Relaxed structures from a DFT study of these cases:
- tricarbonyl(2,3-dimethylbutadiene)ruthenium adsorbed on hydroxylated monoclinic ZrO2(-111), with 4.5 bridging OH per nm²
- the reaction Ru(dmbd)(CO)3 → RuC9H10O3* (in which its C bonds to the surface's O; Ru(dmbd)(CO)3 = tricarbonyl(2,3-dimethylbutadiene)ruthenium) on hydroxylated monoclinic ZrO2(-111), with 4.5 bridging OH per nm²
- the reaction Ru(dmbd)(CO)3 → Ru(dmbd)(CO)2* + CO (Ru(dmbd)(CO)3 = tricarbonyl(2,3-dimethylbutadiene)ruthenium) on hydroxylated monoclinic ZrO2(-111), with 4.5 bridging OH per nm²
- the reaction O-H* + Ru(dmbd)(CO)3 → O-Ru(CO)3(dmbd·H)* (Ru(dmbd)(CO)3 = tricarbonyl(2,3-dimethylbutadiene)ruthenium) on hydroxylated monoclinic ZrO2(-111), with 4.5 bridging OH per nm²

They can include metastable forms and reference structures, such as a clean host or a free molecule. Learned potentials proposed many of the starting structures, and made any amorphous part.

A slab (C9H22O81RuZr36), relaxed in r2SCAN+rVV10 with the first 45 atoms held:
149
Lattice="11.9703 0 0 -4.9808 11.1149 0 0 0 32.5" pbc="T T F"
H 0.136 2.003 6.001
H 6.455 5.707 6.001
H 0.808 9.414 6
H 7.439 2.71 6.131
H 1.79 6.416 6.131
H -3.862 10.115 6.135
O -0.314 2.757 6.399
O 6.005 6.461 6.4
O 0.357 10.167 6.4
O 7.946 3.331 6.665
O 2.297 7.037 6.664
O -3.355 10.739 6.665
O 10.665 0.424 7.316
O 5.014 4.129 7.315
O -0.636 7.834 7.316
O 4.15 0.677 7.63
O 8.146 0.699 7.563
Zr 9.684 2.355 7.648
O -1.501 4.382 7.631
O 2.496 4.404 7.561
Zr 4.033 6.059 7.648
O -3.154 8.109 7.562
O 4.819 8.087 7.63
Zr -1.617 9.764 7.648
Zr 3.741 2.632 8.046
Zr -1.91 6.337 8.046
Zr 4.411 10.042 8.046
Zr 6.226 0.108 8.101
Zr 0.575 3.813 8.1
Zr 6.894 7.518 8.101
O 1.75 2.014 8.175
O 8.07 5.719 8.178
O 2.42 9.424 8.178
Zr 0.501 0.4 8.405
Zr 6.821 4.106 8.405
Zr 1.17 7.811 8.405
O 5.89 2.14 8.743
O 0.24 5.845 8.743
O 6.559 9.55 8.743
O -0.659 2.231 9.026
O 5.661 5.936 9.027
O 0.01 9.641 9.027
O 8.57 3.07 9.241
O 2.919 6.775 9.241
O -2.731 10.48 9.24
O 3.798 3.014 9.99
O -1.854 6.715 9.993
O 4.468 10.423 9.988
O 6.683 0.198 10.316
O 1.036 3.902 10.321
O 7.36 7.605 10.319
O 0.242 0.312 10.546
O 6.562 4.021 10.546
O 0.911 7.726 10.546
Zr 5.56 2.031 10.849
Zr 6.234 9.438 10.845
Zr -0.094 5.739 10.852
O 4.244 0.464 11.012
O -1.404 4.169 11.016
O 4.917 7.876 11.003
Zr -0.281 2.339 11.164
Zr 6.04 6.046 11.17
Zr 0.385 9.751 11.168
Zr 8.618 3.555 11.261
Zr 2.972 7.268 11.255
Zr -2.682 10.962 11.262
O 9.741 1.726 11.416
O 4.094 5.433 11.419
O -1.56 9.135 11.417
Zr 8.424 0.161 11.582
Zr 2.781 3.862 11.587
Zr -2.87 7.564 11.599
O 1.778 1.872 11.881
O 8.101 5.577 11.888
O 2.442 9.292 11.878
O 7.3 1.994 12.109
O 1.66 5.703 12.107
O -4 9.398 12.119
O 5.211 10.292 12.443
O 4.539 2.878 12.453
O -1.105 6.593 12.459
O -0.234 2.813 13.188
O 6.109 6.56 13.186
O 0.443 10.249 13.195
O 8.99 3.654 13.395
O 3.343 7.39 13.383
O -2.317 11.062 13.394
O 8.096 0.053 13.688
O 2.44 3.744 13.692
O -3.204 7.452 13.708
Zr 1.525 1.774 14.017
Zr 7.846 5.482 14.025
Zr 2.192 9.196 14.02
O 6.577 3.886 14.247
O 0.267 0.177 14.281
Zr 7.751 2.083 14.329
Zr 2.119 5.793 14.289
O 0.944 7.586 14.269
Zr -3.535 9.491 14.331
Zr 4.588 3.265 14.398
Zr -1.044 6.96 14.417
Zr 5.267 10.673 14.382
O 4.192 5.247 14.713
O 9.834 1.515 14.823
Zr -1.351 3.538 14.765
O 0.197 5.162 14.792
Zr 4.971 7.255 14.77
O -1.462 8.931 14.787
Zr -0.685 10.946 14.786
O 5.838 1.495 14.879
O 6.509 8.903 14.873
O 3.316 1.742 15.101
O -2.326 5.451 15.125
O 3.988 9.179 15.12
O 0.389 2.575 15.766
O 6.701 6.263 15.764
O 1.062 9.978 15.765
O 8.595 3.133 16.032
O 3.022 6.832 16.021
O -2.649 10.541 16.043
H 0.877 3.244 16.264
H 7.21 6.904 16.273
H 1.57 10.618 16.274
H 1.879 0.191 16.417
H 8.118 3.883 16.407
H 2.578 7.592 16.416
O -0.255 6.813 17.099
O 3.671 3.891 17.217
C 0.385 6.063 17.696
H 10.697 2.649 17.837
C 2.773 4.343 17.774
H 0.47 1.554 17.943
H 9.908 4.158 18.315
H 2.073 1.421 18.684
C 10.431 3.276 18.687
C 1.014 1.596 18.885
Ru 1.349 4.944 18.907
H 9.714 2.713 19.294
H 0.667 0.775 19.52
C -0.366 3.669 19.528
C 0.826 2.892 19.615
C 2.318 6.372 19.727
H -1.211 5.563 20.097
O 2.899 7.209 20.248
C -0.37 4.901 20.274
H 2.839 2.933 20.367
C 1.881 3.439 20.423
H -0.006 4.918 21.294
H 1.66 3.854 21.399

A slab (C9H22O81RuZr36), relaxed in r2SCAN+rVV10 with the first 45 atoms held:
149
Lattice="11.9703 0 0 -4.9808 11.1149 0 0 0 32.5" pbc="T T F"
H 0.136 2.003 6.001
H 6.455 5.707 6.001
H 0.808 9.414 6
H 7.439 2.71 6.131
H 1.79 6.416 6.131
H -3.862 10.115 6.135
O -0.314 2.757 6.399
O 6.005 6.461 6.4
O 0.357 10.167 6.4
O 7.946 3.331 6.665
O 2.297 7.037 6.664
O -3.355 10.739 6.665
O 10.665 0.424 7.316
O 5.014 4.129 7.315
O -0.636 7.834 7.316
O 4.15 0.677 7.63
O 8.146 0.699 7.563
Zr 9.684 2.355 7.648
O -1.501 4.382 7.631
O 2.496 4.404 7.561
Zr 4.033 6.059 7.648
O -3.154 8.109 7.562
O 4.819 8.087 7.63
Zr -1.617 9.764 7.648
Zr 3.741 2.632 8.046
Zr -1.91 6.337 8.046
Zr 4.411 10.042 8.046
Zr 6.226 0.108 8.101
Zr 0.575 3.813 8.1
Zr 6.894 7.518 8.101
O 1.75 2.014 8.175
O 8.07 5.719 8.178
O 2.42 9.424 8.178
Zr 0.501 0.4 8.405
Zr 6.821 4.106 8.405
Zr 1.17 7.811 8.405
O 5.89 2.14 8.743
O 0.24 5.845 8.743
O 6.559 9.55 8.743
O -0.659 2.231 9.026
O 5.661 5.936 9.027
O 0.01 9.641 9.027
O 8.57 3.07 9.241
O 2.919 6.775 9.241
O -2.731 10.48 9.24
O 3.798 3.014 9.988
O -1.853 6.719 9.989
O 4.467 10.423 9.988
O 6.685 0.196 10.318
O 1.035 3.903 10.318
O 7.356 7.605 10.319
O 0.241 0.314 10.545
O 6.562 4.021 10.546
O 0.911 7.725 10.546
Zr 5.561 2.032 10.845
Zr -0.09 5.738 10.849
Zr 6.231 9.439 10.844
O 4.246 0.464 11.01
O -1.405 4.169 11.012
O 4.916 7.873 11.01
Zr -0.282 2.34 11.167
Zr 6.038 6.046 11.172
Zr 0.386 9.75 11.168
Zr 8.619 3.557 11.263
Zr 2.969 7.26 11.262
Zr -2.682 10.968 11.261
O 9.742 1.725 11.419
O 4.092 5.431 11.419
O -1.558 9.137 11.421
Zr 8.424 0.16 11.584
Zr 2.774 3.865 11.586
Zr -2.872 7.567 11.59
O 1.777 1.877 11.879
O 8.098 5.58 11.887
O 2.445 9.284 11.883
O 7.302 1.995 12.112
O 1.653 5.7 12.114
O -3.998 9.402 12.112
O 4.541 2.882 12.444
O -1.109 6.59 12.448
O 5.205 10.286 12.439
O -0.226 2.834 13.19
O 6.095 6.539 13.197
O 0.448 10.251 13.195
O 8.994 3.659 13.396
O 3.344 7.366 13.394
O -2.305 11.077 13.392
O 8.093 0.049 13.689
O 2.446 3.753 13.688
O -3.204 7.459 13.698
Zr 1.525 1.782 14.021
Zr 7.846 5.483 14.026
Zr 2.2 9.189 14.018
O 0.266 0.174 14.231
Zr 7.768 2.086 14.329
O 6.589 3.882 14.265
Zr 2.115 5.787 14.33
O 0.939 7.59 14.262
Zr -3.54 9.498 14.321
Zr 4.598 3.263 14.384
Zr -1.054 6.974 14.395
Zr 5.269 10.672 14.376
O 9.837 1.514 14.791
Zr -1.342 3.538 14.781
O 0.19 5.187 14.842
O 4.188 5.222 14.793
Zr 4.969 7.248 14.79
O -1.465 8.945 14.783
Zr -0.681 10.96 14.774
O 5.844 1.49 14.87
O 6.513 8.905 14.874
O 3.324 1.761 15.112
O -2.326 5.461 15.117
O 3.993 9.176 15.113
O 0.384 2.542 15.75
O 6.714 6.271 15.767
O 1.059 9.971 15.775
O 8.656 3.136 16.036
O 3.023 6.86 16.025
O -2.672 10.556 16.035
H 0.917 3.105 16.324
H 7.225 6.907 16.279
H 1.578 10.608 16.279
H 1.851 0.2 16.416
H 8.201 3.888 16.432
H 2.585 7.621 16.422
H -0.76 6.376 16.831
H 0.163 7.982 16.756
C -0.36 7.24 17.352
O 2.117 4.202 17.578
H -1.542 5.061 17.989
C 1.592 5.03 18.181
H -2.031 9.592 18.274
H -0.286 9.713 18.323
C -1.045 7.73 18.518
C -1.139 9.202 18.773
C -1.341 5.367 19.011
Ru 0.618 6.372 19.112
C 1.956 7.739 19.129
O 2.731 8.582 19.067
C -1.556 6.737 19.402
H -1.594 4.612 19.748
H -1.184 9.454 19.831
H 8.664 7.238 20.507
C -2.241 7.072 20.693
C 0.955 5.819 20.913
H -1.842 7.968 21.166
H -2.158 6.243 21.395
O 1.122 5.474 21.993

A slab (C9H22O81RuZr36), relaxed in r2SCAN+rVV10 with the first 45 atoms held:
149
Lattice="11.9703 0 0 -4.9808 11.1149 0 0 0 32.5" pbc="T T F"
H 0.136 2.003 6.001
H 6.455 5.707 6.001
H 0.808 9.414 6
H 7.439 2.71 6.131
H 1.79 6.416 6.131
H -3.862 10.115 6.135
O -0.314 2.757 6.399
O 6.005 6.461 6.4
O 0.357 10.167 6.4
O 7.946 3.331 6.665
O 2.297 7.037 6.664
O -3.355 10.739 6.665
O 10.665 0.424 7.316
O 5.014 4.129 7.315
O -0.636 7.834 7.316
O 4.15 0.677 7.63
O 8.146 0.699 7.563
Zr 9.684 2.355 7.648
O -1.501 4.382 7.631
O 2.496 4.404 7.561
Zr 4.033 6.059 7.648
O -3.154 8.109 7.562
O 4.819 8.087 7.63
Zr -1.617 9.764 7.648
Zr 3.741 2.632 8.046
Zr -1.91 6.337 8.046
Zr 4.411 10.042 8.046
Zr 6.226 0.108 8.101
Zr 0.575 3.813 8.1
Zr 6.894 7.518 8.101
O 1.75 2.014 8.175
O 8.07 5.719 8.178
O 2.42 9.424 8.178
Zr 0.501 0.4 8.405
Zr 6.821 4.106 8.405
Zr 1.17 7.811 8.405
O 5.89 2.14 8.743
O 0.24 5.845 8.743
O 6.559 9.55 8.743
O -0.659 2.231 9.026
O 5.661 5.936 9.027
O 0.01 9.641 9.027
O 8.57 3.07 9.241
O 2.919 6.775 9.241
O -2.731 10.48 9.24
O 3.791 3.009 9.987
O -1.853 6.721 9.982
O 4.459 10.426 9.981
O 6.687 0.193 10.319
O 1.026 3.891 10.304
O 7.351 7.587 10.326
O 0.245 0.321 10.536
O 6.562 4.018 10.553
O 0.921 7.738 10.553
Zr 5.568 2.029 10.85
Zr -0.091 5.734 10.832
Zr 6.225 9.44 10.836
O 4.242 0.471 11.011
O -1.409 4.171 11.04
O 4.922 7.861 11.036
Zr -0.282 2.336 11.145
Zr 6.033 6.035 11.2
Zr 0.394 9.761 11.17
Zr 8.607 3.536 11.292
Zr 2.973 7.263 11.273
Zr -2.681 10.973 11.255
O 9.747 1.731 11.408
O 4.083 5.425 11.41
O -1.557 9.142 11.43
Zr 8.442 0.174 11.602
Zr 2.768 3.861 11.572
Zr -2.883 7.572 11.57
O 1.761 1.879 11.896
O 8.102 5.554 11.921
O 2.463 9.306 11.921
O 7.28 1.983 12.128
O 1.64 5.688 12.088
O -3.996 9.417 12.093
O 4.532 2.905 12.441
O -1.117 6.591 12.417
O 5.218 10.297 12.393
O -0.247 2.818 13.19
O 0.46 10.289 13.183
O 6.07 6.448 13.252
O 3.34 7.304 13.397
O -2.326 11.089 13.397
O 8.994 3.569 13.467
O 8.279 0.167 13.738
O 2.42 3.757 13.687
O -3.205 7.482 13.659
Zr 1.499 1.776 14.042
Zr 2.16 9.193 14.033
Zr 7.823 5.462 14.061
O 0.93 7.618 14.204
O 0.247 0.166 14.257
Zr 2.132 5.803 14.301
Zr -1.071 7.043 14.33
Zr -3.519 9.493 14.304
Zr 4.544 3.257 14.382
O 6.58 3.833 14.385
Zr 5.339 10.466 14.388
Zr 7.651 2.034 14.493
Zr -1.231 3.774 14.699
O 5.728 1.479 14.775
O 0.171 5.269 14.78
O 6.522 8.83 14.77
O -1.461 8.968 14.754
Zr -0.699 10.971 14.792
O 4.158 5.202 14.852
Zr 4.946 7.174 14.912
O 3.971 9.08 15.04
O 3.272 1.775 15.137
O -2.325 5.564 15.081
O 0.233 2.577 15.721
O 6.74 6.229 15.747
O 1.04 10.007 15.728
O 9.068 3.054 15.865
O 9.953 0.567 16.007
O 2.886 6.814 16.025
O -2.668 10.522 16.029
H 1.607 10.647 16.205
O 7.816 0.822 16.426
H 0.011 1.951 16.422
H 1.856 0.086 16.538
H 7.136 6.619 16.53
H 2.458 7.559 16.462
C 8.944 0.366 16.839
H 9.12 2.703 16.757
O 5.197 7.911 17.288
C 4.847 8.903 17.812
O 0.104 0.695 18.269
H 1.48 10.314 18.291
H 6.558 1.589 18.436
C 11.051 0.189 18.486
Ru 4.374 10.51 18.609
C 2.232 10.192 19.063
C 6.971 1.587 19.445
H 7.637 2.443 19.548
H 2.134 9.27 19.624
C 7.647 0.277 19.722
H 6.14 1.729 20.143
C 8.747 0.146 20.621
H 9.342 2.233 20.736
C 4.318 9.951 20.777
H 3.667 9.09 20.861
C 9.356 1.32 21.33
H 5.241 9.873 21.34
H 10.389 1.104 21.601
H 8.808 1.518 22.257

A slab (C9H22O81RuZr36), relaxed in r2SCAN+rVV10 with the first 45 atoms held:
149
Lattice="11.9703 0 0 -4.9808 11.1149 0 0 0 32.5" pbc="T T F"
H 0.136 2.003 6.001
H 6.455 5.707 6.001
H 0.808 9.414 6
H 7.439 2.71 6.131
H 1.79 6.416 6.131
H -3.862 10.115 6.135
O -0.314 2.757 6.399
O 6.005 6.461 6.4
O 0.357 10.167 6.4
O 7.946 3.331 6.665
O 2.297 7.037 6.664
O -3.355 10.739 6.665
O 10.665 0.424 7.316
O 5.014 4.129 7.315
O -0.636 7.834 7.316
O 4.15 0.677 7.63
O 8.146 0.699 7.563
Zr 9.684 2.355 7.648
O -1.501 4.382 7.631
O 2.496 4.404 7.561
Zr 4.033 6.059 7.648
O -3.154 8.109 7.562
O 4.819 8.087 7.63
Zr -1.617 9.764 7.648
Zr 3.741 2.632 8.046
Zr -1.91 6.337 8.046
Zr 4.411 10.042 8.046
Zr 6.226 0.108 8.101
Zr 0.575 3.813 8.1
Zr 6.894 7.518 8.101
O 1.75 2.014 8.175
O 8.07 5.719 8.178
O 2.42 9.424 8.178
Zr 0.501 0.4 8.405
Zr 6.821 4.106 8.405
Zr 1.17 7.811 8.405
O 5.89 2.14 8.743
O 0.24 5.845 8.743
O 6.559 9.55 8.743
O -0.659 2.231 9.026
O 5.661 5.936 9.027
O 0.01 9.641 9.027
O 8.57 3.07 9.241
O 2.919 6.775 9.241
O -2.731 10.48 9.24
O 3.798 3.013 9.988
O -1.851 6.72 9.986
O 4.466 10.425 9.992
O 6.689 0.196 10.321
O 1.036 3.901 10.317
O 7.352 7.608 10.317
O 0.241 0.316 10.546
O 6.561 4.018 10.546
O 0.912 7.726 10.546
Zr 5.564 2.029 10.843
Zr -0.087 5.736 10.844
Zr 6.225 9.446 10.854
O 4.247 0.464 11.006
O -1.404 4.17 11.007
O 4.913 7.874 11.012
Zr -0.283 2.341 11.172
Zr 6.037 6.046 11.167
Zr 0.388 9.752 11.169
Zr 8.621 3.558 11.26
Zr 2.969 7.26 11.261
Zr -2.681 10.967 11.258
O 9.743 1.728 11.423
O 4.091 5.429 11.419
O -1.557 9.137 11.418
Zr 8.434 0.155 11.597
Zr 2.775 3.863 11.584
Zr -2.876 7.572 11.579
O 1.777 1.876 11.88
O 8.097 5.583 11.875
O 2.446 9.284 11.889
O 7.305 1.993 12.114
O 1.652 5.699 12.111
O -3.997 9.406 12.106
O 4.539 2.874 12.441
O -1.11 6.588 12.438
O 5.207 10.29 12.46
O -0.222 2.847 13.196
O 6.092 6.537 13.192
O 0.443 10.253 13.194
O 8.999 3.676 13.393
O 3.344 7.361 13.396
O -2.304 11.07 13.391
O 8.094 0.048 13.707
O 2.449 3.752 13.69
O -3.204 7.46 13.682
Zr 1.529 1.776 14.017
Zr 7.846 5.489 14.012
Zr 2.196 9.188 14.023
O 0.265 0.176 14.232
O 6.585 3.887 14.237
Zr 7.764 2.092 14.312
Zr 2.116 5.788 14.326
O 0.938 7.589 14.263
Zr -3.545 9.493 14.317
Zr 4.601 3.26 14.377
Zr -1.051 6.967 14.376
Zr 5.269 10.678 14.42
O 9.831 1.543 14.781
Zr -1.345 3.557 14.787
O 4.19 5.216 14.802
Zr 4.971 7.245 14.781
O -1.466 8.927 14.8
O 6.513 8.88 14.836
Zr -0.688 10.944 14.783
O 5.851 1.499 14.895
O 0.192 5.195 14.85
O 3.326 1.758 15.114
O -2.331 5.475 15.111
O 3.988 9.162 15.121
O 0.402 2.541 15.757
O 6.715 6.263 15.768
O 1.055 9.973 15.763
O 8.609 3.146 16.03
O 2.994 6.836 16.036
O -2.674 10.549 16.027
H 1.563 10.654 16.218
H 0.904 3.177 16.278
H 7.23 6.912 16.259
H 1.846 0.189 16.412
H 8.165 3.926 16.385
H 2.533 7.592 16.419
O 5.801 10.945 16.928
H 7.269 1.045 17.569
O -1.041 4.222 17.734
C 10.629 0.574 17.797
H 2.818 10.529 18.047
H 7.087 3.011 18.119
C -1.286 3.268 18.327
C 7.36 0.348 18.405
H 6.353 0.118 18.766
C 7.326 3.302 19.14
H 7.802 4.283 19.121
Ru 10.252 1.681 19.286
C 8.191 0.915 19.518
H 6.386 3.408 19.691
C 8.194 2.304 19.843
H 4.218 10.174 19.929
C 9.092 0.083 20.269
C -0.099 1.463 20.292
O 0.845 1.32 20.922
C 9.117 2.714 20.867
H 9.235 3.783 21.003
H 9.174 0.204 21.342
H 9.204 2.142 21.783

A slab (C9H22O81RuZr36), relaxed in r2SCAN+rVV10 with the first 45 atoms held:
149
Lattice="11.9703 0 0 -4.9808 11.1149 0 0 0 32.5" pbc="T T F"
H 0.136 2.003 6.001
H 6.455 5.707 6.001
H 0.808 9.414 6
H 7.439 2.71 6.131
H 1.79 6.416 6.131
H -3.862 10.115 6.135
O -0.314 2.757 6.399
O 6.005 6.461 6.4
O 0.357 10.167 6.4
O 7.946 3.331 6.665
O 2.297 7.037 6.664
O -3.355 10.739 6.665
O 10.665 0.424 7.316
O 5.014 4.129 7.315
O -0.636 7.834 7.316
O 4.15 0.677 7.63
O 8.146 0.699 7.563
Zr 9.684 2.355 7.648
O -1.501 4.382 7.631
O 2.496 4.404 7.561
Zr 4.033 6.059 7.648
O -3.154 8.109 7.562
O 4.819 8.087 7.63
Zr -1.617 9.764 7.648
Zr 3.741 2.632 8.046
Zr -1.91 6.337 8.046
Zr 4.411 10.042 8.046
Zr 6.226 0.108 8.101
Zr 0.575 3.813 8.1
Zr 6.894 7.518 8.101
O 1.75 2.014 8.175
O 8.07 5.719 8.178
O 2.42 9.424 8.178
Zr 0.501 0.4 8.405
Zr 6.821 4.106 8.405
Zr 1.17 7.811 8.405
O 5.89 2.14 8.743
O 0.24 5.845 8.743
O 6.559 9.55 8.743
O -0.659 2.231 9.026
O 5.661 5.936 9.027
O 0.01 9.641 9.027
O 8.57 3.07 9.241
O 2.919 6.775 9.241
O -2.731 10.48 9.24
O 3.798 3.015 9.987
O -1.854 6.718 9.991
O 4.467 10.421 9.989
O 6.686 0.194 10.317
O 1.033 3.903 10.317
O 7.357 7.607 10.322
O 0.241 0.313 10.545
O 6.562 4.02 10.546
O 0.91 7.726 10.546
Zr 5.562 2.03 10.844
Zr -0.092 5.738 10.849
Zr 6.232 9.44 10.844
O 4.246 0.465 11.007
O -1.406 4.168 11.013
O 4.916 7.874 11.01
Zr -0.284 2.34 11.166
Zr 6.037 6.046 11.171
Zr 0.386 9.75 11.171
Zr 8.618 3.554 11.263
Zr 2.969 7.263 11.262
Zr -2.68 10.97 11.259
O 9.741 1.723 11.418
O 4.092 5.432 11.42
O -1.559 9.137 11.421
Zr 8.424 0.157 11.585
Zr 2.774 3.866 11.582
Zr -2.87 7.566 11.594
O 1.775 1.879 11.877
O 8.095 5.578 11.887
O 2.446 9.284 11.886
O 7.3 1.991 12.112
O 1.653 5.702 12.111
O -3.996 9.405 12.115
O 4.54 2.883 12.439
O 5.209 10.288 12.441
O -1.111 6.582 12.452
O -0.226 2.834 13.191
O 6.089 6.539 13.198
O 0.45 10.254 13.195
O 8.989 3.648 13.394
O 3.346 7.368 13.398
O -2.305 11.088 13.388
O 8.098 0.047 13.691
O 2.447 3.757 13.684
O -3.211 7.455 13.699
Zr 1.529 1.783 14.018
Zr 7.844 5.484 14.023
Zr 2.193 9.191 14.026
O 0.268 0.18 14.248
Zr 7.765 2.081 14.33
O 6.589 3.882 14.269
Zr 2.114 5.792 14.322
O 0.935 7.586 14.252
Zr -3.539 9.502 14.311
Zr 4.6 3.266 14.378
Zr -1.052 6.961 14.404
Zr 5.269 10.669 14.38
O 9.84 1.513 14.802
Zr -1.347 3.535 14.776
O 4.186 5.223 14.805
Zr 4.971 7.246 14.792
O -1.47 8.945 14.752
Zr -0.678 10.97 14.781
O 5.838 1.492 14.859
O 0.198 5.184 14.855
O 6.511 8.907 14.866
O 3.323 1.775 15.116
O -2.328 5.446 15.1
O 3.991 9.172 15.122
O 0.394 2.555 15.761
O 6.722 6.277 15.769
O 1.042 9.957 15.765
O 8.644 3.131 16.04
O 2.993 6.85 16.037
O -2.632 10.565 16.016
H 0.904 3.188 16.278
H 7.246 6.913 16.273
H 1.912 0.199 16.439
H 8.178 3.889 16.411
H 2.563 7.625 16.418
H 1.53 10.545 16.351
H -0.924 7.993 16.689
H -2.78 8.473 17.053
H 0.484 6.985 17.29
C -0.566 7.239 17.386
H -1.374 4.14 17.61
C -1.423 6.246 17.972
C -3.107 7.997 17.97
H 0.172 4.829 18.148
H 7.639 5.217 18.169
C -0.908 4.872 18.281
C -2.755 6.642 18.288
H 7.91 8.359 18.343
O -0.521 10.89 18.599
C 8.231 5.721 18.941
C -0.832 9.834 18.915
H -1.145 4.549 19.295
Ru -1.341 8.027 19.299
H 8.702 4.958 19.558
H 7.528 6.284 19.556
C 0.19 7.467 20.296
O 1.12 7.113 20.864
C -2.386 8.296 20.871
O -3.049 8.456 21.792

A slab (C8H22O80RuZr36), relaxed in r2SCAN+rVV10 with the first 45 atoms held:
147
Lattice="11.9703 0 0 -4.9808 11.1149 0 0 0 32.5" pbc="T T F"
H 0.136 2.003 6.001
H 6.455 5.707 6.001
H 0.808 9.414 6
H 7.439 2.71 6.131
H 1.79 6.416 6.131
H -3.862 10.115 6.135
O -0.314 2.757 6.399
O 6.005 6.461 6.4
O 0.357 10.167 6.4
O 7.946 3.331 6.665
O 2.297 7.037 6.664
O -3.355 10.739 6.665
O 10.665 0.424 7.316
O 5.014 4.129 7.315
O -0.636 7.834 7.316
O 4.15 0.677 7.63
O 8.146 0.699 7.563
Zr 9.684 2.355 7.648
O -1.501 4.382 7.631
O 2.496 4.404 7.561
Zr 4.033 6.059 7.648
O -3.154 8.109 7.562
O 4.819 8.087 7.63
Zr -1.617 9.764 7.648
Zr 3.741 2.632 8.046
Zr -1.91 6.337 8.046
Zr 4.411 10.042 8.046
Zr 6.226 0.108 8.101
Zr 0.575 3.813 8.1
Zr 6.894 7.518 8.101
O 1.75 2.014 8.175
O 8.07 5.719 8.178
O 2.42 9.424 8.178
Zr 0.501 0.4 8.405
Zr 6.821 4.106 8.405
Zr 1.17 7.811 8.405
O 5.89 2.14 8.743
O 0.24 5.845 8.743
O 6.559 9.55 8.743
O -0.659 2.231 9.026
O 5.661 5.936 9.027
O 0.01 9.641 9.027
O 8.57 3.07 9.241
O 2.919 6.775 9.241
O -2.731 10.48 9.24
O 3.798 3.014 9.989
O -1.851 6.718 9.995
O 4.467 10.425 9.985
O 6.686 0.195 10.319
O 1.035 3.905 10.321
O 7.358 7.603 10.318
O 0.24 0.314 10.545
O 6.564 4.022 10.545
O 0.912 7.727 10.548
Zr 5.563 2.031 10.844
Zr 6.232 9.436 10.839
Zr -0.094 5.743 10.861
O 4.246 0.465 11.006
O -1.404 4.171 11.013
O 4.914 7.871 11.005
Zr -0.28 2.342 11.17
Zr 6.04 6.047 11.168
Zr 0.383 9.754 11.178
Zr 8.622 3.559 11.259
Zr 2.97 7.254 11.256
Zr -2.683 10.97 11.255
O 9.744 1.725 11.42
O 4.094 5.428 11.417
O -1.559 9.141 11.419
Zr 8.426 0.161 11.579
Zr 2.774 3.862 11.588
Zr -2.86 7.565 11.598
O 1.779 1.878 11.875
O 8.1 5.583 11.885
O 2.449 9.282 11.884
O 7.306 1.996 12.109
O 1.652 5.7 12.117
O -3.998 9.398 12.101
O 4.544 2.873 12.445
O 5.192 10.275 12.43
O -1.093 6.604 12.475
O -0.219 2.838 13.191
O 6.096 6.554 13.192
O 0.446 10.247 13.206
O 9.007 3.663 13.386
O 3.329 7.354 13.393
O -2.306 11.084 13.382
O 8.097 0.051 13.691
O 2.449 3.742 13.692
O -3.204 7.46 13.705
Zr 1.526 1.776 14.018
Zr 7.851 5.488 14.019
Zr 2.209 9.175 14.001
O 0.242 0.18 14.162
O 6.597 3.886 14.238
Zr 7.792 2.102 14.313
Zr 2.113 5.78 14.332
Zr -3.576 9.495 14.298
Zr 4.614 3.253 14.382
O 0.943 7.612 14.353
Zr 5.26 10.673 14.363
Zr -1.054 6.97 14.452
O 9.843 1.519 14.788
Zr -1.335 3.552 14.78
O 0.189 5.178 14.826
O 4.203 5.209 14.766
Zr 4.969 7.233 14.783
O -1.473 8.968 14.775
Zr -0.74 10.933 14.796
O 5.885 1.507 14.913
O 6.501 8.911 14.868
O 3.334 1.75 15.114
O -2.333 5.454 15.103
O 3.998 9.15 15.094
O 0.391 2.536 15.758
O 6.711 6.268 15.76
O 1.193 10.174 15.75
H 1.521 11.095 15.754
O 8.669 3.155 16.026
O 3.004 6.786 16.033
O -2.778 10.553 15.978
H 0.906 3.097 16.347
H 7.221 6.882 16.3
H 1.754 0.157 16.439
H 8.231 3.921 16.415
H 2.511 7.489 16.477
O -0.769 7.198 16.994
H 3.728 11.074 16.956
C -0.234 8.178 17.344
H 3.361 8.868 17.494
H 7.933 1.329 17.761
Ru 0.609 9.751 17.849
C 8.408 0.363 17.925
C -0.916 10.839 18.08
C 2.662 9.082 18.297
O 3.221 0.385 18.509
H 9.329 0.546 18.489
C 2.567 10.479 18.635
H 2.637 8.331 19.078
H 6.571 1.881 19.252
C 1.549 10.846 19.543
C 6.284 1.138 19.995
C 0.703 9.746 19.978
H 5.233 1.285 20.244
H 1.168 8.836 20.344
H -0.179 10.027 20.546
H 6.864 1.334 20.902
